Relaxed surfaces of Rh2TaGa (Fm-3m)

Miller indices refer to the conventional cell with roughly a = 6.2 Å. A slab's termination, or an adsorbate's site, needn't be the most stable one. Unless it was free, the lattice is the bulk crystal's, which may come from another functional.

A (110) slab (4 Ga, 8 Rh and 4 Ta atoms), relaxed in r2SCAN with the first 8 atoms held:
16
Lattice="4.3828 0 0 0 6.1982 0 0 0 21.4742" pbc="T T F"
Ga 0 3.099 6.039
Ta 0 0 6.268
Rh 2.191 1.551 6.365
Rh 2.191 4.647 6.365
Ga 2.191 0 8.391
Rh 0 1.55 8.391
Ta 2.191 3.099 8.391
Rh 0 4.649 8.391
Ta 0 0 10.626
Rh 2.191 1.559 10.58
Ga 0 3.099 10.583
Rh 2.191 4.64 10.58
Rh 0 1.555 12.625
Rh 0 4.644 12.625
Ta 2.191 3.099 12.712
Ga 2.191 0 12.941

A (110) slab with H added as an adsorbate (8 Ga, 1 H, 16 Rh and 8 Ta atoms), relaxed in r2SCAN with the first 16 atoms held:
33
Lattice="4.3828 6.1982 0 -4.3828 6.1982 0 0 0 21.4742" pbc="T T F"
Ga 0 3.099 6.039
Ga 0 9.297 6.039
Ta 0 0 6.268
Ta 0 6.198 6.268
Rh -2.191 4.647 6.365
Rh 2.191 4.647 6.365
Rh -2.191 7.75 6.365
Rh 2.191 7.75 6.365
Rh 0 1.55 8.391
Ta -2.191 3.099 8.391
Ta 2.191 3.099 8.391
Rh 0 4.649 8.391
Ga -2.191 6.198 8.391
Ga 2.191 6.198 8.391
Rh 0 7.748 8.391
Rh 0 10.847 8.391
Ga 0.007 3.099 10.544
Rh -2.169 4.645 10.568
Rh 2.2 4.644 10.583
Ta -4.366 6.203 10.624
Ta 0.016 6.194 10.624
Rh -2.183 7.752 10.582
Rh 2.214 7.751 10.567
Ga 0.018 9.297 10.575
Rh 0.059 1.604 12.617
Rh 0.06 4.593 12.618
Rh 0.021 7.76 12.607
Rh 0.021 10.834 12.607
Ta -2.132 9.297 12.723
Ta 2.187 9.297 12.719
Ga -2.171 6.198 12.891
Ga 2.212 6.199 12.891
H -0.476 3.098 13.766

A (110) slab with H added as an adsorbate (8 Ga, 1 H, 16 Rh and 8 Ta atoms), relaxed in r2SCAN with the first 16 atoms held:
33
Lattice="4.3828 6.1982 0 -4.3828 6.1982 0 0 0 21.4742" pbc="T T F"
Ga 0 3.099 6.039
Ga 0 9.297 6.039
Ta 0 0 6.268
Ta 0 6.198 6.268
Rh -2.191 4.647 6.365
Rh 2.191 4.647 6.365
Rh -2.191 7.75 6.365
Rh 2.191 7.75 6.365
Rh 0 1.55 8.391
Ta -2.191 3.099 8.391
Ta 2.191 3.099 8.391
Rh 0 4.649 8.391
Ga -2.191 6.198 8.391
Ga 2.191 6.198 8.391
Rh 0 7.748 8.391
Rh 0 10.847 8.391
Ga 0 3.099 10.541
Rh -2.177 4.643 10.58
Rh 2.177 4.643 10.58
Ta 0 6.214 10.616
Rh -2.205 7.754 10.58
Rh 2.205 7.754 10.58
Ga 0 9.297 10.581
Ta 0 12.381 10.616
Rh 0 1.579 12.609
Rh 0 4.619 12.609
Rh 0 7.779 12.614
Rh 0 10.816 12.614
Ta -2.189 9.297 12.738
Ta 2.189 9.297 12.738
Ga -2.191 6.198 12.886
Ga 2.191 6.198 12.886
H 0 3.099 13.75

A (110) slab with CO added as an adsorbate (1 C, 8 Ga, 1 O, 16 Rh and 8 Ta atoms), relaxed in r2SCAN with the first 16 atoms held:
34
Lattice="4.3828 6.1982 0 -4.3828 6.1982 0 0 0 21.4742" pbc="T T F"
Ga 0 3.099 6.039
Ga 0 9.297 6.039
Ta 0 0 6.268
Ta 0 6.198 6.268
Rh -2.191 4.647 6.365
Rh 2.191 4.647 6.365
Rh -2.191 7.75 6.365
Rh 2.191 7.75 6.365
Rh 0 1.55 8.391
Ta -2.191 3.099 8.391
Ta 2.191 3.099 8.391
Rh 0 4.649 8.391
Ga -2.191 6.198 8.391
Ga 2.191 6.198 8.391
Rh 0 7.748 8.391
Rh 0 10.847 8.391
Rh 2.184 4.666 10.535
Rh -2.199 7.731 10.535
Ga 0.026 3.099 10.588
Rh -2.192 4.634 10.585
Ta -4.38 6.193 10.626
Ta 0.003 6.203 10.626
Rh 2.19 7.762 10.585
Ga -0.035 9.297 10.576
Rh -0.027 1.549 12.621
Rh -0.027 4.65 12.621
Rh -0.001 7.776 12.616
Rh -0.001 10.818 12.616
Ta 2.183 9.297 12.707
Ta 2.155 3.099 12.819
Ga -2.21 6.206 12.903
Ga 2.173 6.191 12.903
C -1.349 9.297 14.736
O -0.99 9.297 15.829

A (110) slab (8 Ga, 16 Rh and 8 Ta atoms), relaxed in r2SCAN with the first 16 atoms held:
32
Lattice="4.3828 6.1982 0 -4.3828 6.1982 0 0 0 21.4742" pbc="T T F"
Ga 0 3.099 6.039
Ga 0 9.297 6.039
Ta 0 0 6.268
Ta 0 6.198 6.268
Rh -2.191 4.647 6.365
Rh 2.191 4.647 6.365
Rh -2.191 7.75 6.365
Rh 2.191 7.75 6.365
Rh 0 1.55 8.391
Ta -2.191 3.099 8.391
Ta 2.191 3.099 8.391
Rh 0 4.649 8.391
Ga -2.191 6.198 8.391
Ga 2.191 6.198 8.391
Rh 0 7.748 8.391
Rh 0 10.847 8.391
Ga -0.001 3.099 10.583
Rh -2.193 4.64 10.578
Rh 2.189 4.642 10.577
Ta -0.001 6.199 10.625
Ta 4.381 6.198 10.625
Rh -2.194 7.755 10.577
Rh 2.19 7.757 10.578
Ga -0.002 9.297 10.583
Rh -0.002 1.554 12.625
Rh -0.002 4.644 12.625
Rh -0.003 7.753 12.625
Rh -0.003 10.842 12.625
Ta 2.188 3.099 12.707
Ta 2.19 9.297 12.709
Ga -2.194 6.199 12.942
Ga 2.189 6.198 12.942
